Relaxed surfaces of Te3Cs6Rb8Si4F24 (R-3m)

Miller indices refer to the conventional cell with roughly a = 6.1 Å, c = 106.4 Å. A slab's termination, or an adsorbate's site, needn't be the most stable one. Unless it was free, the lattice is the bulk crystal's, which may come from another functional.

A (0001) slab (6 Cs, 24 F, 8 Rb, 4 Si and 3 Te atoms), relaxed in r2SCAN with the first 33 atoms held:
45
Lattice="6.0598 0 0 -3.0299 5.2479 0 0 0 49.3361" pbc="T T F"
Cs 0 3.499 13.473
Te 3.03 1.749 14.937
Cs 0 0 16.273
Rb 3.03 1.749 18.85
F 0 1.392 19.106
F -1.824 4.552 19.106
F 1.824 4.552 19.106
Si 0 0 20.083
F 1.203 0.694 21.06
F 4.857 0.694 21.06
F 3.03 3.859 21.06
Rb 0 3.499 21.249
Rb 0 0 23.701
F -1.203 2.804 23.89
F 1.203 2.804 23.89
F 0 4.887 23.89
Si 0 3.499 24.867
F 0 2.107 25.844
F -1.206 4.195 25.844
F 1.206 4.195 25.844
Rb 3.03 1.749 26.099
Cs 0 3.499 28.676
Te 3.03 1.749 29.998
Cs 0 0 31.32
Rb 3.03 1.749 33.897
F 0 1.392 34.153
F -1.824 4.552 34.153
F 1.824 4.552 34.153
Si 0 0 35.13
F 1.203 0.694 36.107
F 4.857 0.694 36.107
F 3.03 3.859 36.107
Rb 0 3.499 36.296
Cs 0 0 8.061
Te 0 3.499 9.503
Cs 3.03 1.749 10.997
Rb 0 0 38.739
F -1.201 2.805 38.93
F 1.201 2.805 38.93
F 0 4.886 38.93
Si 0 3.499 39.93
Rb 3.03 1.749 40.948
F 0 2.1 40.88
F -1.211 4.198 40.88
F 1.211 4.198 40.88

A (0001) slab (6 Cs, 24 F, 8 Rb, 4 Si and 3 Te atoms), relaxed in r2SCAN:
45
Lattice="6.0598 0 0 -3.0299 5.2479 0 0 0 49.4312" pbc="T T F"
Cs 0 0 8.217
Te 0 3.499 9.648
Cs 3.03 1.749 11.006
Rb 0 3.499 13.574
F 1.824 1.053 13.834
F 4.235 1.053 13.834
F 3.03 3.141 13.834
Si 3.03 1.749 14.811
F 3.03 0.36 15.787
F 1.827 2.444 15.787
F 4.233 2.444 15.787
Rb 0 0 15.977
Rb 3.03 1.749 18.427
F 0 1.389 18.615
F -1.827 4.554 18.615
F 1.827 4.554 18.615
Si 0 0 19.592
F 1.206 0.696 20.568
F 4.854 0.696 20.568
F 3.03 3.856 20.568
Rb 0 3.499 20.825
Cs 0 0 23.397
Te 0 3.499 24.716
Cs 3.03 1.749 26.034
Rb 0 3.499 28.606
F 1.824 1.053 28.863
F 4.235 1.053 28.863
F 3.03 3.141 28.863
Si 3.03 1.749 29.839
F 3.03 0.361 30.817
F 1.827 2.444 30.817
F 4.232 2.444 30.817
Rb 0 0 31.004
Rb 3.03 1.749 33.454
F 0 1.389 33.644
F -1.827 4.553 33.644
F 1.827 4.553 33.644
Si 0 0 34.62
F 1.205 0.696 35.597
F 4.854 0.696 35.597
F 3.03 3.856 35.597
Rb 0 3.499 35.857
Cs 0 0 38.425
Te 0 3.499 39.783
Cs 3.03 1.749 41.214

A (10-17) slab (18 Cs, 72 F, 24 Rb, 12 Si and 9 Te atoms), relaxed in r2SCAN:
135
Lattice="6.0598 0 0 -3.0299 37.5845 0 0 0 28.9623" pbc="T T F"
Cs 3.03 9.387 7.905
Cs 0 3.75 8.035
Cs 0 25.366 8.025
Rb 0 15.018 8.54
Rb 3.03 30.979 8.54
F 1.216 0.916 8.638
F 4.844 0.916 8.638
F 3.03 15.36 8.649
Rb 3.03 20.165 8.635
F -1.216 22.526 8.649
F 1.216 22.526 8.649
F 0 31.335 8.633
Rb 0 36.144 8.619
F 1.819 17.449 8.715
F 4.241 17.449 8.715
F 0 20.442 8.748
F -1.211 33.424 8.694
F 1.211 33.424 8.694
F 3.03 36.418 8.737
Te 3.03 5.646 9.246
Te 0 11.286 9.243
Te 3.03 27.236 9.29
Si 0 0.274 9.625
Si 3.03 16.724 9.648
Si 0 21.883 9.636
Si 0 32.702 9.628
F 0 1.701 10.553
Cs 0 7.576 10.567
F 1.825 16.006 10.625
F 4.234 16.006 10.625
F 0 23.309 10.565
F -1.205 31.987 10.608
F 1.205 31.987 10.608
Cs 3.03 13.042 10.72
F 3.03 18.081 10.685
F -1.202 21.232 10.664
F 1.202 21.232 10.664
Cs 0 29.017 10.7
F 0 34.062 10.661
F -1.828 37.208 10.653
F 1.828 37.208 10.653
Rb 3.03 2.057 10.777
Rb 3.03 23.66 10.792
Rb 0 18.438 10.892
Rb 3.03 34.416 10.873
Cs 3.03 5.629 13.097
Cs 0 11.132 13.145
Cs 3.03 27.218 13.143
Rb 0 0.313 13.275
Rb 3.03 16.676 13.316
Rb 0 21.908 13.288
Rb 0 32.676 13.288
F 3.03 0.641 13.48
F 1.825 2.717 13.457
F 4.235 2.717 13.457
F 0 17.057 13.547
F -1.203 19.133 13.529
F 1.203 19.133 13.529
F 3.03 22.237 13.495
F -1.825 24.313 13.477
F 1.825 24.313 13.477
F 3.03 33.048 13.526
F -1.827 35.125 13.512
F 1.827 35.125 13.512
Si 3.03 2.035 14.445
Te 0 7.46 14.438
Te 3.03 13.027 14.524
Si 0 18.452 14.517
Si 3.03 23.628 14.463
Te 0 29.036 14.481
Si 3.03 34.443 14.499
F 1.827 1.353 15.433
F 4.233 1.353 15.433
F 3.03 3.43 15.415
F -1.827 22.946 15.45
F 1.827 22.946 15.45
F 3.03 25.023 15.436
F -1.205 17.77 15.505
F 1.205 17.77 15.505
F 0 19.846 15.483
F -1.825 33.758 15.485
F 1.825 33.758 15.485
F 3.03 35.834 15.467
Rb 0 3.811 15.647
Rb 3.03 20.173 15.688
Rb 0 25.396 15.674
Rb 0 36.164 15.675
Cs 3.03 9.355 15.817
Cs 3.03 30.853 15.819
Cs 0 14.857 15.866
Rb 3.03 2.049 18.07
Rb 3.03 23.655 18.09
Cs 0 7.445 18.243
Rb 0 18.429 18.185
Rb 3.03 34.412 18.17
F 0 2.406 18.278
F 1.205 4.481 18.337
F 4.855 4.481 18.337
F 1.828 20.863 18.309
F 4.232 20.863 18.309
F 0 24.009 18.301
Cs 0 29.055 18.262
F -1.202 36.839 18.298
F 1.202 36.839 18.298
Cs 3.03 12.911 18.395
F 3.03 18.785 18.41
F -1.205 26.084 18.354
F 1.205 26.084 18.354
F 0 34.762 18.398
Si 0 3.762 19.314
Si 3.03 20.213 19.337
Si 0 25.369 19.334
Si 0 36.189 19.327
Te 3.03 9.2 19.719
Te 0 14.84 19.717
Te 3.03 30.836 19.672
F 3.03 0.044 20.215
F 1.211 3.038 20.247
F 4.848 3.038 20.247
F 3.03 21.654 20.225
Rb 0 0.322 20.328
F 0 5.127 20.313
F 1.814 19.57 20.325
F 4.246 19.57 20.325
Rb 0 21.927 20.343
F -1.211 24.647 20.268
F 1.211 24.647 20.268
F 0 26.736 20.329
F -1.216 35.546 20.314
F 1.216 35.546 20.314
Rb 3.03 5.469 20.422
Rb 3.03 27.093 20.422
Cs 3.03 16.736 20.928
Cs 0 32.705 20.937
Cs 0 11.1 21.058

A (1 0 -1 10) slab (18 Cs, 72 F, 24 Rb, 12 Si and 9 Te atoms), relaxed in r2SCAN:
135
Lattice="6.0598 0 0 0 39.6063 0 0 0 31.6433" pbc="T T F"
Cs 0 4.024 7.691
F 1.215 1.373 8.749
F 4.845 1.373 8.749
Te 3.03 5.951 8.833
Rb 3.03 38.695 9.029
F 0 38.935 9.14
Cs 0 8.049 9.477
F 1.819 36.049 9.507
F 4.241 36.049 9.507
Rb 0 33.652 9.65
F 3.03 33.974 9.738
Si 0 0.878 9.819
Cs 3.03 28.106 9.839
F 0 2.419 10.537
Si 3.03 35.466 10.534
Rb 3.03 2.805 10.713
F 1.201 0.378 10.929
F 4.858 0.378 10.929
F 1.814 25.417 10.903
F 4.246 25.417 10.903
Te 0 30.095 10.881
Rb 0 23.101 11.252
F 3.03 23.374 11.313
F 3.03 36.957 11.367
F 1.825 34.895 11.604
F 4.235 34.895 11.604
Rb 0 37.316 11.551
F 1.211 20.438 11.778
F 4.849 20.438 11.778
Cs 0 12.727 11.871
Rb 3.03 18.077 11.93
F 0 18.367 12.049
Si 3.03 24.933 11.976
Cs 3.03 31.998 12.091
Cs 3.03 6.832 12.498
F 3.03 26.48 12.679
Si 0 19.872 12.816
Rb 0 26.855 12.872
Te 3.03 14.588 13.15
F 1.828 24.442 13.091
F 4.231 24.442 13.091
F 1.823 3.959 13.259
F 4.236 3.959 13.259
Te 0 9.044 13.269
Rb 0 1.531 13.394
F 3.03 1.906 13.588
F 0 21.374 13.622
Rb 3.03 21.753 13.751
F 1.205 19.318 13.898
F 4.855 19.318 13.898
F 1.203 38.462 14.06
F 4.857 38.462 14.06
Rb 3.03 36.021 14.156
Si 3.03 3.429 14.33
F 0 36.41 14.378
Cs 0 16.452 14.527
Cs 3.03 10.976 14.573
Cs 0 30.717 14.699
F 3.03 4.956 15.086
Si 0 37.933 15.135
Rb 0 5.307 15.207
F 1.827 2.904 15.411
F 4.233 2.904 15.411
F 1.205 27.905 15.432
F 4.855 27.905 15.432
Rb 3.03 25.514 15.591
F 0 25.854 15.753
Te 3.03 32.653 15.822
F 0 39.451 15.89
Rb 3.03 0.185 16.052
F 1.827 22.795 16.232
F 4.233 22.795 16.232
F 1.205 37.4 16.211
F 4.855 37.4 16.211
Rb 0 20.392 16.436
Si 0 27.373 16.508
F 3.03 20.743 16.558
Cs 0 34.589 16.944
Cs 0 9.247 17.116
Cs 3.03 14.724 17.07
Si 3.03 22.27 17.313
F 0 28.895 17.266
Rb 3.03 29.284 17.487
F 1.203 26.843 17.583
F 4.857 26.843 17.583
F 1.205 6.381 17.746
F 4.855 6.381 17.746
Rb 3.03 3.946 17.893
F 0 4.325 18.021
F 3.03 23.793 18.056
Rb 0 24.168 18.25
Te 0 16.655 18.375
F 1.823 21.74 18.384
F 4.236 21.74 18.384
Te 3.03 11.111 18.493
F 1.828 1.258 18.553
F 4.231 1.258 18.553
Si 0 5.827 18.827
Rb 0 38.45 18.771
F 3.03 38.825 18.964
Cs 3.03 18.867 19.145
F 0 7.332 19.594
Cs 3.03 33.308 19.552
Si 3.03 0.767 19.667
Rb 3.03 7.622 19.714
Cs 0 12.972 19.772
F 1.211 5.261 19.865
F 4.849 5.261 19.865
F 1.825 30.41 20.04
F 4.235 30.41 20.04
Rb 0 27.99 20.093
F 3.03 2.325 20.33
F 3.03 28.349 20.276
Rb 0 2.598 20.392
F 1.814 0.282 20.741
F 4.246 0.282 20.741
F 1.201 25.321 20.714
F 4.858 25.321 20.714
Te 0 35.211 20.763
Rb 3.03 22.894 20.93
F 0 23.28 21.106
Si 3.03 29.839 21.109
Si 0 24.821 21.824
Cs 3.03 37.199 21.804
F 3.03 31.331 21.906
Rb 0 31.653 21.994
F 1.819 29.257 22.136
F 4.241 29.257 22.136
Cs 0 17.65 22.167
F 0 26.37 22.503
Rb 3.03 26.611 22.614
Te 3.03 19.748 22.81
F 1.215 24.326 22.894
F 4.845 24.326 22.894
Cs 0 21.675 23.952

A (11-20) slab (24 Cs, 96 F, 32 Rb, 16 Si and 12 Te atoms), relaxed in r2SCAN:
180
Lattice="10.4958 0 0 3.4986 35.5338 0 0 0 27.8807" pbc="T T F"
F 2.777 4.173 8.393
F 7.728 10.914 8.399
F 6.267 24.62 8.399
F 11.217 31.361 8.393
F 4.203 6.154 8.462
F 6.304 8.932 8.465
F 7.691 26.602 8.465
F 9.792 29.38 8.462
Cs 3.479 1.354 9.098
Cs 7.02 13.73 9.126
Cs 3.461 16.6 9.117
Cs 10.533 18.934 9.117
Cs 6.974 21.804 9.126
Cs 10.516 34.18 9.098
Te 0 0 9.393
Te 10.517 15.083 9.386
Te 3.477 20.451 9.386
Rb 10.686 3.725 9.606
F 4.888 4.138 9.58
Si 3.498 5.118 9.58
Rb 6.854 6.397 9.607
Rb 3.653 8.689 9.608
Si 7.009 9.966 9.584
F 5.617 10.945 9.587
Rb 10.318 11.362 9.609
Rb 3.676 24.171 9.609
F 8.377 24.589 9.587
Si 6.986 25.568 9.584
Rb 10.342 26.844 9.608
Rb 7.141 29.137 9.607
Si 10.496 30.415 9.58
F 9.106 31.395 9.58
Rb 3.308 31.808 9.606
F 2.115 6.1 9.67
F 8.392 8.985 9.673
F 5.602 26.549 9.673
F 11.879 29.434 9.67
F 2.813 4.092 10.782
F 4.201 6.053 10.847
F 6.306 9.03 10.85
F 7.694 10.99 10.788
F 6.301 24.543 10.788
F 7.688 26.504 10.85
F 9.793 29.481 10.847
F 11.182 31.442 10.782
F 8.081 4.115 11.196
F 9.46 6.066 11.208
F 1.051 9.024 11.209
F 2.43 10.975 11.201
F 11.564 24.559 11.201
F 12.943 26.509 11.209
F 4.534 29.468 11.208
F 5.914 31.419 11.196
Te 5.248 0 12.183
Te 5.26 15.128 12.182
Te 8.735 20.406 12.182
F 10.157 4.112 12.425
Si 8.763 5.092 12.41
F 7.372 6.07 12.407
F 3.138 9.019 12.41
Si 1.747 9.997 12.413
F 10.849 10.977 12.428
Cs 8.797 16.503 12.429
Cs 5.197 19.031 12.429
F 3.146 24.557 12.428
Si 12.248 25.536 12.413
F 10.857 26.514 12.41
F 6.622 29.464 12.407
Si 5.231 30.442 12.41
F 3.838 31.422 12.425
Cs 8.765 1.259 12.482
Rb 5.248 3.814 12.452
Rb 1.742 6.322 12.508
Rb 8.769 8.764 12.509
Rb 5.258 11.279 12.455
Cs 1.748 13.842 12.495
Cs 12.246 21.692 12.495
Rb 8.736 24.255 12.455
Rb 5.226 26.77 12.509
Rb 12.252 29.211 12.508
Rb 8.746 31.72 12.452
Cs 5.23 34.275 12.482
F 8.06 4.113 13.605
F 9.45 6.072 13.612
F 1.059 9.016 13.613
F 2.449 10.976 13.609
F 11.546 24.558 13.609
F 12.935 26.518 13.613
F 4.545 29.462 13.612
F 5.935 31.421 13.605
F 2.812 4.113 14.276
F 4.202 6.072 14.269
F 6.307 9.016 14.268
F 7.697 10.976 14.271
F 6.298 24.558 14.271
F 7.687 26.518 14.268
F 9.793 29.462 14.269
F 11.183 31.421 14.276
Cs 3.517 1.259 15.399
Rb 10.496 3.814 15.428
Rb 6.99 6.322 15.372
Rb 3.521 8.764 15.372
Rb 10.506 11.279 15.426
Cs 6.996 13.842 15.386
Cs 6.998 21.692 15.386
Rb 3.488 24.255 15.426
Rb 10.474 26.77 15.372
Rb 7.004 29.211 15.372
Rb 3.498 31.72 15.428
Cs 10.478 34.275 15.399
F 4.909 4.112 15.456
Si 3.515 5.092 15.471
F 2.124 6.07 15.473
F 8.386 9.019 15.47
Si 6.995 9.997 15.468
F 5.601 10.977 15.453
Cs 3.55 16.503 15.452
Cs 10.445 19.031 15.452
F 8.394 24.557 15.453
Si 7 25.536 15.468
F 5.609 26.514 15.47
F 11.87 29.464 15.473
Si 10.479 30.442 15.471
F 9.085 31.422 15.456
Te 0 0 15.697
Te 10.508 15.128 15.699
Te 3.487 20.406 15.699
F 2.833 4.115 16.685
F 4.212 6.066 16.673
F 6.299 9.024 16.672
F 7.678 10.975 16.68
F 6.316 24.559 16.68
F 7.695 26.509 16.672
F 9.782 29.468 16.673
F 11.162 31.419 16.685
F 9.449 6.053 17.034
F 1.058 9.03 17.031
F 12.936 26.504 17.031
F 4.546 29.481 17.034
F 8.061 4.092 17.098
F 2.446 10.99 17.093
F 11.549 24.543 17.093
F 5.934 31.442 17.098
F 7.363 6.1 18.21
F 3.144 8.985 18.208
F 10.85 26.549 18.208
F 6.632 29.434 18.21
Rb 5.438 3.725 18.275
F 10.136 4.138 18.301
Si 8.746 5.118 18.301
Rb 1.606 6.397 18.274
Rb 8.901 8.689 18.272
Si 1.761 9.966 18.296
F 10.865 10.945 18.294
Rb 5.07 11.362 18.271
Rb 8.924 24.171 18.271
F 3.129 24.589 18.294
Si 12.234 25.568 18.296
Rb 5.094 26.844 18.272
Rb 12.389 29.137 18.274
Si 5.248 30.415 18.301
F 3.858 31.395 18.301
Rb 8.556 31.808 18.275
Te 5.248 0 18.487
Te 5.269 15.083 18.494
Te 8.725 20.451 18.494
Cs 8.726 1.354 18.782
Cs 1.772 13.73 18.755
Cs 8.709 16.6 18.764
Cs 5.285 18.934 18.764
Cs 12.222 21.804 18.755
Cs 5.268 34.18 18.782
F 9.451 6.154 19.419
F 1.056 8.932 19.416
F 12.939 26.602 19.416
F 4.544 29.38 19.419
F 8.025 4.173 19.488
F 2.48 10.914 19.482
F 11.514 24.62 19.482
F 5.969 31.361 19.488

A (0001) slab (12 Cs, 48 F, 16 Rb, 8 Si and 6 Te atoms), relaxed in r2SCAN with the first 46 atoms held:
90
Lattice="6.0598 0 0 -3.0299 5.2479 0 0 0 84.9651" pbc="T T F"
Te 0 3.499 24.716
Cs 3.03 1.749 26.038
Rb 0 3.499 28.615
F 1.824 1.053 28.87
F 4.235 1.053 28.87
F 3.03 3.141 28.87
Si 3.03 1.749 29.847
F 3.03 0.36 30.824
F 1.827 2.444 30.824
F 4.233 2.444 30.824
Rb 0 0 31.013
Rb 3.03 1.749 33.465
F 0 1.389 33.654
F -1.827 4.553 33.654
F 1.827 4.553 33.654
Si 0 0 34.631
F 1.206 0.696 35.608
F 4.854 0.696 35.608
F 3.03 3.856 35.608
Rb 0 3.499 35.863
Cs 0 0 38.441
Te 0 3.499 39.777
Cs 3.03 1.749 41.241
Cs 0 3.499 43.724
Te 3.03 1.749 45.188
Cs 0 0 46.524
Rb 3.03 1.749 49.102
F 0 1.392 49.357
F -1.824 4.552 49.357
F 1.824 4.552 49.357
Si 0 0 50.334
F 1.203 0.694 51.311
F 4.857 0.694 51.311
F 3.03 3.859 51.311
Rb 0 3.499 51.5
Rb 0 0 53.952
F -1.203 2.804 54.141
F 1.203 2.804 54.141
F 0 4.887 54.141
Si 0 3.499 55.118
F 0 2.107 56.095
F -1.206 4.195 56.095
F 1.206 4.195 56.095
Rb 3.03 1.749 56.35
Cs 0 3.499 58.927
Te 3.03 1.749 60.249
Cs 0 0 8.217
Te 0 3.499 9.648
Cs 3.03 1.749 11.006
Rb 0 3.499 13.574
F 1.824 1.053 13.834
F 4.235 1.053 13.834
F 3.03 3.141 13.834
Si 3.03 1.749 14.811
F 3.03 0.36 15.787
F 1.827 2.444 15.787
F 4.233 2.444 15.787
Rb 0 0 15.977
Rb 3.03 1.749 18.427
F 0 1.389 18.615
F -1.827 4.554 18.615
F 1.827 4.554 18.615
Si 0 0 19.592
F 1.206 0.696 20.568
F 4.854 0.696 20.568
F 3.03 3.856 20.568
Rb 0 3.499 20.825
Cs 0 0 23.397
Cs 0 0 61.568
Rb 3.03 1.749 64.14
F 0 1.392 64.397
F -1.824 4.552 64.397
F 1.824 4.552 64.397
Si 0 0 65.373
F 1.203 0.694 66.35
F 4.857 0.694 66.35
F 3.03 3.859 66.35
Rb 0 3.499 66.538
Rb 0 0 68.988
F -1.203 2.804 69.178
F 1.203 2.804 69.178
F 0 4.888 69.178
Si 0 3.499 70.154
F 0 2.107 71.131
F -1.205 4.195 71.131
F 1.205 4.195 71.131
Rb 3.03 1.749 71.391
Cs 0 3.499 73.959
Te 3.03 1.749 75.317
Cs 0 0 76.748

A (0001) slab (12 Cs, 48 F, 16 Rb, 8 Si and 6 Te atoms), relaxed in r2SCAN with the first 50 atoms held:
90
Lattice="6.0598 0 0 -3.0299 5.2479 0 0 0 84.8699" pbc="T T F"
Rb 0 0 23.701
F -1.203 2.804 23.89
F 1.203 2.804 23.89
F 0 4.887 23.89
Si 0 3.499 24.867
F 0 2.107 25.844
F -1.206 4.195 25.844
F 1.206 4.195 25.844
Rb 3.03 1.749 26.099
Cs 0 3.499 28.676
Te 3.03 1.749 29.998
Cs 0 0 31.32
Rb 3.03 1.749 33.897
F 0 1.392 34.153
F -1.824 4.552 34.153
F 1.824 4.552 34.153
Si 0 0 35.13
F 1.203 0.694 36.107
F 4.857 0.694 36.107
F 3.03 3.859 36.107
Rb 0 3.499 36.296
Rb 0 0 38.747
F -1.203 2.804 38.937
F 1.203 2.804 38.937
F 0 4.887 38.937
Si 0 3.499 39.913
F 0 2.107 40.89
F -1.206 4.195 40.89
F 1.206 4.195 40.89
Rb 3.03 1.749 41.146
Cs 0 3.499 43.724
Te 3.03 1.749 45.06
Cs 0 0 46.524
Cs 3.03 1.749 49.006
Te 0 0 50.471
Cs 0 3.499 51.807
Rb 0 0 54.384
F -1.206 2.803 54.64
F 1.206 2.803 54.64
F 0 4.891 54.64
Si 0 3.499 55.617
F 0 2.11 56.594
F -1.203 4.193 56.594
F 1.203 4.193 56.594
Rb 3.03 1.749 56.783
Rb 0 3.499 59.234
F 1.827 1.055 59.424
F 4.233 1.055 59.424
F 3.03 3.138 59.424
Si 3.03 1.749 60.401
Cs 0 0 8.061
Te 0 3.499 9.503
Cs 3.03 1.749 10.997
Cs 0 3.499 13.473
Te 3.03 1.749 14.937
Cs 0 0 16.273
Rb 3.03 1.749 18.85
F 0 1.392 19.106
F -1.824 4.552 19.106
F 1.824 4.552 19.106
Si 0 0 20.083
F 1.203 0.694 21.06
F 4.857 0.694 21.06
F 3.03 3.859 21.06
Rb 0 3.499 21.249
F 3.03 0.357 61.378
F 1.824 2.445 61.378
F 4.235 2.445 61.378
Rb 0 0 61.633
Cs 3.03 1.749 64.21
Te 0 0 65.532
Cs 0 3.499 66.854
Rb 0 0 69.431
F -1.206 2.803 69.687
F 1.206 2.803 69.687
F 0 4.891 69.687
Si 0 3.499 70.664
F 0 2.11 71.64
F -1.203 4.193 71.64
F 1.203 4.193 71.64
Rb 3.03 1.749 71.83
Rb 0 3.499 74.273
F 1.829 1.056 74.464
F 4.231 1.056 74.464
F 3.03 3.136 74.464
Si 3.03 1.749 75.464
F 3.03 0.351 76.414
F 1.819 2.449 76.414
F 4.241 2.449 76.414
Rb 0 0 76.482
